Relaxed structures from a DFT study of CH3C(CH2)O adsorbed on Cu(111)

They can include metastable forms and reference structures, such as a clean host or a free molecule. Learned potentials proposed many of the starting structures, and made any amorphous part.

A slab (C3Cu64H5O), relaxed in rev-vdW-DF2 with the first 32 atoms held:
73
Lattice="10.2041 0 0 -5.102 8.837 0 0 0 25" pbc="T T F"
Cu 1.276 0.736 6
Cu 3.826 0.736 6
Cu 6.378 0.736 6
Cu 8.929 0.736 6
Cu 0 2.946 6
Cu 2.551 2.946 6
Cu 5.102 2.946 6
Cu 7.653 2.946 6
Cu -1.276 5.155 6
Cu 1.275 5.155 6
Cu 3.826 5.155 6
Cu 6.378 5.155 6
Cu -2.551 7.364 6
Cu 0 7.364 6
Cu 2.551 7.364 6
Cu 5.102 7.364 6
Cu 0 0 8.083
Cu 2.551 0 8.083
Cu 5.102 0 8.083
Cu 7.653 0 8.083
Cu -1.276 2.209 8.083
Cu 1.275 2.209 8.083
Cu 3.826 2.209 8.083
Cu 6.378 2.209 8.083
Cu -2.551 4.418 8.083
Cu 0 4.418 8.083
Cu 2.551 4.418 8.083
Cu 5.102 4.418 8.083
Cu -3.827 6.628 8.083
Cu -1.276 6.628 8.083
Cu 1.276 6.628 8.083
Cu 3.826 6.628 8.083
Cu -0.029 1.476 10.141
Cu 5.066 1.492 10.135
Cu 7.612 1.488 10.134
Cu -1.308 3.688 10.131
Cu 1.247 3.699 10.145
Cu 3.797 3.701 10.138
Cu -0.023 5.911 10.139
Cu 2.523 5.911 10.137
Cu 1.242 8.126 10.133
Cu 2.514 1.484 10.153
Cu 6.34 3.722 10.165
Cu -2.58 5.907 10.161
Cu 5.083 5.936 10.204
Cu -3.855 8.098 10.186
Cu -1.324 8.108 10.173
Cu 3.806 8.111 10.156
Cu 1.238 0.769 12.194
Cu 3.797 0.764 12.203
Cu 6.326 0.762 12.204
Cu 8.847 0.799 12.183
Cu -0.026 2.957 12.2
Cu 2.514 2.961 12.208
Cu 5.056 2.961 12.199
Cu 7.62 2.958 12.196
Cu -1.244 5.13 12.159
Cu 6.361 5.134 12.248
Cu 1.254 5.165 12.213
Cu 3.766 5.165 12.177
Cu -0.012 7.38 12.201
Cu 2.472 7.381 12.185
Cu -2.511 7.367 12.255
Cu 4.963 7.474 12.31
O -3.304 6.345 13.927
H 1.243 0.074 14.235
C -4.714 8.219 14.311
C 5.805 6.855 14.445
H 4.893 4.934 14.817
H 4.626 8.61 14.851
C 4.952 5.934 15.273
H 3.941 6.335 15.42
H 5.432 5.822 16.26

A slab (C3Cu64H5O), relaxed in rev-vdW-DF2 with the first 32 atoms held:
73
Lattice="10.2041 0 0 -5.102 8.837 0 0 0 25" pbc="T T F"
Cu 1.276 0.736 6
Cu 3.826 0.736 6
Cu 6.378 0.736 6
Cu 8.929 0.736 6
Cu 0 2.946 6
Cu 2.551 2.946 6
Cu 5.102 2.946 6
Cu 7.653 2.946 6
Cu -1.276 5.155 6
Cu 1.275 5.155 6
Cu 3.826 5.155 6
Cu 6.378 5.155 6
Cu -2.551 7.364 6
Cu 0 7.364 6
Cu 2.551 7.364 6
Cu 5.102 7.364 6
Cu 0 0 8.083
Cu 2.551 0 8.083
Cu 5.102 0 8.083
Cu 7.653 0 8.083
Cu -1.276 2.209 8.083
Cu 1.275 2.209 8.083
Cu 3.826 2.209 8.083
Cu 6.378 2.209 8.083
Cu -2.551 4.418 8.083
Cu 0 4.418 8.083
Cu 2.551 4.418 8.083
Cu 5.102 4.418 8.083
Cu -3.827 6.628 8.083
Cu -1.276 6.628 8.083
Cu 1.276 6.628 8.083
Cu 3.826 6.628 8.083
Cu 2.525 1.493 10.14
Cu 5.075 1.492 10.141
Cu 3.797 3.704 10.136
Cu -2.581 5.905 10.142
Cu -0.025 5.907 10.146
Cu 2.526 5.905 10.136
Cu 5.068 5.905 10.135
Cu -3.857 8.113 10.14
Cu 1.249 8.114 10.146
Cu -0.036 1.492 10.162
Cu 7.634 1.494 10.169
Cu -1.304 3.688 10.168
Cu 1.232 3.692 10.168
Cu 6.363 3.69 10.17
Cu -1.305 8.117 10.15
Cu 3.795 8.133 10.168
Cu 1.281 0.734 12.173
Cu 6.308 0.735 12.18
Cu 8.894 0.668 12.243
Cu 3.793 0.757 12.215
Cu 0.036 3.005 12.241
Cu 2.536 2.965 12.203
Cu 5.042 2.969 12.206
Cu -1.309 5.216 12.181
Cu 1.252 5.191 12.204
Cu 3.79 5.175 12.209
Cu 6.327 5.196 12.204
Cu -2.585 7.383 12.215
Cu -0.038 7.386 12.215
Cu 2.506 7.363 12.203
Cu 5.078 7.364 12.201
Cu 7.541 3.014 12.251
O 8.874 2.224 13.575
C -1.283 2.23 14.952
H 0.779 1.664 15.129
H 9.84 0.308 15.199
H 7.3 3.577 15.169
C -0.209 1.355 15.514
C 8.059 2.968 15.663
H -0.191 1.397 16.61
H 8.101 2.972 16.75

A slab (C3Cu64H5O), relaxed in rev-vdW-DF2 with the first 32 atoms held:
73
Lattice="10.2041 0 0 -5.102 8.837 0 0 0 25" pbc="T T F"
Cu 1.276 0.736 6
Cu 3.826 0.736 6
Cu 6.378 0.736 6
Cu 8.929 0.736 6
Cu 0 2.946 6
Cu 2.551 2.946 6
Cu 5.102 2.946 6
Cu 7.653 2.946 6
Cu -1.276 5.155 6
Cu 1.275 5.155 6
Cu 3.826 5.155 6
Cu 6.378 5.155 6
Cu -2.551 7.364 6
Cu 0 7.364 6
Cu 2.551 7.364 6
Cu 5.102 7.364 6
Cu 0 0 8.083
Cu 2.551 0 8.083
Cu 5.102 0 8.083
Cu 7.653 0 8.083
Cu -1.276 2.209 8.083
Cu 1.275 2.209 8.083
Cu 3.826 2.209 8.083
Cu 6.378 2.209 8.083
Cu -2.551 4.418 8.083
Cu 0 4.418 8.083
Cu 2.551 4.418 8.083
Cu 5.102 4.418 8.083
Cu -3.827 6.628 8.083
Cu -1.276 6.628 8.083
Cu 1.276 6.628 8.083
Cu 3.826 6.628 8.083
Cu 5.074 1.495 10.135
Cu -1.306 3.696 10.142
Cu 1.25 3.696 10.146
Cu 3.803 3.696 10.135
Cu 6.346 3.696 10.137
Cu -2.581 5.904 10.141
Cu 2.525 5.904 10.145
Cu -1.303 8.12 10.141
Cu 1.247 8.12 10.14
Cu -0.028 1.478 10.169
Cu 2.508 1.484 10.169
Cu 7.639 1.481 10.168
Cu -0.029 5.908 10.15
Cu 5.071 5.923 10.168
Cu -3.862 8.121 10.166
Cu 3.807 8.121 10.165
Cu 1.321 0.805 12.244
Cu 3.818 0.757 12.201
Cu 6.321 0.759 12.206
Cu 8.819 0.793 12.247
Cu -0.033 3.006 12.181
Cu 2.532 2.987 12.202
Cu 5.068 2.966 12.209
Cu 7.606 2.983 12.207
Cu -1.31 5.173 12.215
Cu 1.237 5.176 12.215
Cu 3.783 5.155 12.203
Cu 6.353 5.157 12.203
Cu 5.059 7.3 12.24
Cu -2.547 7.362 12.178
Cu -0.034 7.384 12.215
Cu 2.479 7.361 12.176
O 0 0.029 13.573
C -5.086 8.834 14.95
H 1.907 0.939 15.123
H 3.783 7.172 15.18
H 2.993 8.759 15.228
C 3.896 8.208 15.542
C 1.053 0.496 15.637
H 3.944 8.199 16.637
H 1.059 0.467 16.725

A slab (C3Cu64H5O), relaxed in rev-vdW-DF2 with the first 32 atoms held:
73
Lattice="10.2041 0 0 -5.102 8.837 0 0 0 25" pbc="T T F"
Cu 1.276 0.736 6
Cu 3.826 0.736 6
Cu 6.378 0.736 6
Cu 8.929 0.736 6
Cu 0 2.946 6
Cu 2.551 2.946 6
Cu 5.102 2.946 6
Cu 7.653 2.946 6
Cu -1.276 5.155 6
Cu 1.275 5.155 6
Cu 3.826 5.155 6
Cu 6.378 5.155 6
Cu -2.551 7.364 6
Cu 0 7.364 6
Cu 2.551 7.364 6
Cu 5.102 7.364 6
Cu 0 0 8.083
Cu 2.551 0 8.083
Cu 5.102 0 8.083
Cu 7.653 0 8.083
Cu -1.276 2.209 8.083
Cu 1.275 2.209 8.083
Cu 3.826 2.209 8.083
Cu 6.378 2.209 8.083
Cu -2.551 4.418 8.083
Cu 0 4.418 8.083
Cu 2.551 4.418 8.083
Cu 5.102 4.418 8.083
Cu -3.827 6.628 8.083
Cu -1.276 6.628 8.083
Cu 1.276 6.628 8.083
Cu 3.826 6.628 8.083
Cu 5.068 1.5 10.134
Cu -1.306 3.697 10.137
Cu 1.245 3.698 10.138
Cu 3.792 3.704 10.135
Cu 6.339 3.699 10.133
Cu -2.58 5.902 10.139
Cu -0.029 5.908 10.145
Cu -1.297 8.126 10.131
Cu 1.258 8.124 10.141
Cu -0.049 1.467 10.204
Cu 2.498 1.486 10.165
Cu 7.634 1.486 10.156
Cu 2.523 5.918 10.153
Cu 5.071 5.93 10.173
Cu -3.855 8.118 10.161
Cu 3.814 8.127 10.186
Cu 1.286 0.762 12.247
Cu 3.8 0.76 12.196
Cu 6.283 0.776 12.183
Cu -0.039 2.994 12.177
Cu 2.515 2.978 12.199
Cu 5.054 2.978 12.204
Cu 7.599 3.006 12.185
Cu -1.295 5.169 12.213
Cu 1.244 5.179 12.208
Cu 3.788 5.167 12.203
Cu 6.358 5.158 12.201
Cu -2.513 7.35 12.159
Cu -0.023 7.381 12.2
Cu 2.504 7.38 12.194
Cu 8.764 0.803 12.31
Cu 5.119 7.329 12.256
O -4.595 8.527 13.927
H 3.108 7.73 14.238
C 3.282 8.816 14.312
C 9.724 0.385 14.445
H 0.733 2.131 14.819
H 7.615 0.534 14.852
C -0.107 1.585 15.272
H -0.957 2.264 15.415
H 0.224 1.225 16.262
